Relaxed structures: P4/nmm AcOBr(001) on I-42d CdSnP2(100)

4 cells of AcOBr(001) on 1 of CdSnP2(100), with [110] along [010]; the film is strained by −2.7% and −4.8% in the plane and +5.4% along its normal. The learned potential PET-MAD placed the film on the substrate, for up to three pairs of terminations. DFT then relaxed up to 6 Å on each side of the interface, with the rest of the substrate held and the rest of the film rigid, and the same atoms of each slab alone.

The interface (24 Ac, 24 Br, 16 Cd, 24 O, 32 P and 16 Sn atoms), relaxed in r2SCAN+rVV10:
136
Lattice="5.9115 0 0 0 11.5636 0 0 0 60.48" pbc="T T F"
P 3.879 8.161 6.859
P 2.323 9.686 6.938
Sn 3.438 0.091 8.319
Sn 0.063 8.886 8.328
Cd 3.311 6.327 8.538
Cd 5.4 2.183 8.732
P 1.642 1.321 9.727
P 4.406 4.334 9.756
P 1.308 7.211 9.785
P 4.55 10.14 9.994
Sn 2.901 2.884 11.254
Sn 5.895 5.75 11.291
Cd 2.915 8.645 11.266
Cd 0.101 0.061 11.363
P 1.478 4.336 12.719
P 4.387 1.445 12.766
P 4.48 7.227 12.766
P 1.478 10.118 12.812
Sn 2.956 0 14.243
Cd 0 2.891 14.243
Cd 2.956 5.782 14.243
Sn 0 8.673 14.243
P 1.524 1.445 15.721
P 1.431 7.227 15.721
P 4.434 10.118 15.675
P 4.434 4.336 15.768
Cd 0 0 17.199
Sn 2.956 2.891 17.199
Sn 0 5.782 17.199
Cd 2.956 8.673 17.199
P 1.478 4.336 18.631
P 4.387 1.445 18.677
P 4.48 7.227 18.677
P 1.478 10.118 18.723
Sn 2.956 0 20.155
Cd 0 2.891 20.155
Cd 2.956 5.782 20.155
Sn 0 8.673 20.155
P 1.524 1.445 21.633
P 1.431 7.227 21.633
P 4.434 10.118 21.586
P 4.434 4.336 21.679
Cd 0 0 23.111
Sn 2.956 2.891 23.111
Sn 0 5.782 23.111
Cd 2.956 8.673 23.111
P 1.478 4.336 24.542
P 4.387 1.445 24.588
P 4.48 7.227 24.588
P 1.478 10.118 24.635
Cd 2.803 5.91 25.985
Cd 0.036 2.867 26.097
Sn 0.038 8.677 26.104
Sn 2.992 11.504 26.058
P 4.281 4.394 27.309
P 1.637 1.395 27.538
P 4.419 10.063 27.619
P 1.334 7.165 27.65
Cd 5.588 0.425 28.781
Sn 2.88 3.092 28.935
Cd 3.423 7.985 28.872
Sn 5.419 5.911 28.969
P 4.96 2.313 30.317
P 0.662 3.936 30.262
Br 1.444 7.515 31.973
Br 4.433 10.261 31.958
Br 1.642 1.436 32.118
Br 4.184 4.793 32.225
Ac 4.419 1.659 33.671
Ac 1.391 4.578 33.683
Ac 4.374 7.493 33.772
Ac 1.45 10.313 33.756
O 2.944 0.215 35.032
O 5.884 0.215 35.022
O 2.903 3.114 34.983
O 5.863 3.114 34.999
O 2.871 6.022 35.048
O 5.849 6.021 35.039
O 2.911 8.903 35.085
O 5.871 8.903 35.073
Ac 1.448 1.678 36.313
Ac 4.367 4.553 36.314
Ac 1.423 7.44 36.39
Ac 4.4 10.364 36.382
Br 4.387 1.671 37.927
Br 1.431 4.562 37.927
Br 4.387 7.452 37.927
Br 1.431 10.343 37.927
Br 1.432 1.667 40.06
Br 4.388 4.558 40.06
Br 1.432 7.449 40.06
Br 4.388 10.34 40.06
Ac 4.384 1.667 41.63
Ac 1.429 4.558 41.63
Ac 4.384 7.449 41.63
Ac 1.429 10.34 41.63
O 2.906 0.223 42.944
O 5.864 0.222 42.947
O 2.908 3.113 42.947
O 5.862 3.114 42.944
O 2.906 6.005 42.944
O 5.864 6.004 42.947
O 2.908 8.895 42.947
O 5.862 8.896 42.944
Ac 1.429 1.669 44.262
Ac 4.385 4.56 44.262
Ac 1.429 7.451 44.262
Ac 4.385 10.341 44.262
Br 4.387 1.671 45.829
Br 1.431 4.562 45.829
Br 4.387 7.452 45.829
Br 1.431 10.343 45.829
Br 1.432 1.667 47.961
Br 4.388 4.558 47.961
Br 1.432 7.449 47.961
Br 4.388 10.34 47.961
Ac 4.387 1.669 49.495
Ac 1.431 4.559 49.495
Ac 4.387 7.45 49.495
Ac 1.431 10.341 49.495
O 2.914 0.226 50.806
O 5.87 0.225 50.811
O 2.914 3.116 50.811
O 5.87 3.117 50.806
O 2.914 6.008 50.806
O 5.87 6.006 50.811
O 2.914 8.897 50.811
O 5.87 8.899 50.806
Ac 1.433 1.673 52.102
Ac 4.389 4.564 52.102
Ac 1.433 7.455 52.102
Ac 4.389 10.346 52.102
Br 4.387 1.675 53.731
Br 1.431 4.566 53.731
Br 4.387 7.457 53.731
Br 1.431 10.348 53.731

The strained slab of P4/nmm AcOBr(001) alone (24 Ac, 24 Br and 24 O atoms), relaxed in r2SCAN+rVV10:
72
Lattice="5.9115 0 0 0 11.5636 0 0 0 35.84" pbc="T T F"
Br 1.431 1.636 7.038
Br 4.386 4.527 7.038
Br 1.431 7.418 7.038
Br 4.386 10.309 7.038
Ac 4.386 1.636 8.695
Ac 1.431 4.527 8.695
Ac 4.386 7.418 8.695
Ac 1.431 10.309 8.695
O 2.909 0.19 10.005
O 5.864 0.191 10.005
O 2.909 3.082 10.005
O 5.864 3.081 10.005
O 2.909 5.972 10.005
O 5.864 5.972 10.005
O 2.909 8.863 10.005
O 5.864 8.863 10.005
Ac 1.431 1.636 11.324
Ac 4.386 4.527 11.325
Ac 1.43 7.418 11.325
Ac 4.386 10.308 11.324
Br 4.386 1.635 12.905
Br 1.431 4.526 12.905
Br 4.386 7.417 12.905
Br 1.431 10.308 12.905
Br 1.431 1.632 15.038
Br 4.387 4.523 15.038
Br 1.431 7.414 15.038
Br 4.387 10.305 15.038
Ac 4.384 1.632 16.608
Ac 1.428 4.523 16.608
Ac 4.384 7.414 16.608
Ac 1.428 10.305 16.608
O 2.905 0.188 17.922
O 5.863 0.187 17.925
O 2.907 3.078 17.925
O 5.861 3.079 17.922
O 2.905 5.97 17.922
O 5.863 5.969 17.925
O 2.907 8.86 17.925
O 5.861 8.861 17.922
Ac 1.429 1.634 19.24
Ac 4.385 4.525 19.24
Ac 1.429 7.416 19.24
Ac 4.385 10.306 19.24
Br 4.386 1.635 20.807
Br 1.431 4.526 20.807
Br 4.386 7.417 20.807
Br 1.431 10.308 20.807
Br 1.431 1.632 22.939
Br 4.387 4.523 22.939
Br 1.431 7.414 22.939
Br 4.387 10.305 22.939
Ac 4.386 1.633 24.473
Ac 1.431 4.524 24.473
Ac 4.386 7.415 24.473
Ac 1.431 10.306 24.473
O 2.914 0.191 25.784
O 5.87 0.19 25.789
O 2.914 3.08 25.789
O 5.87 3.082 25.784
O 2.914 5.973 25.784
O 5.87 5.971 25.789
O 2.914 8.862 25.789
O 5.87 8.864 25.784
Ac 1.433 1.638 27.08
Ac 4.388 4.529 27.08
Ac 1.433 7.42 27.08
Ac 4.388 10.311 27.08
Br 4.386 1.64 28.709
Br 1.431 4.531 28.709
Br 4.386 7.422 28.709
Br 1.431 10.313 28.709
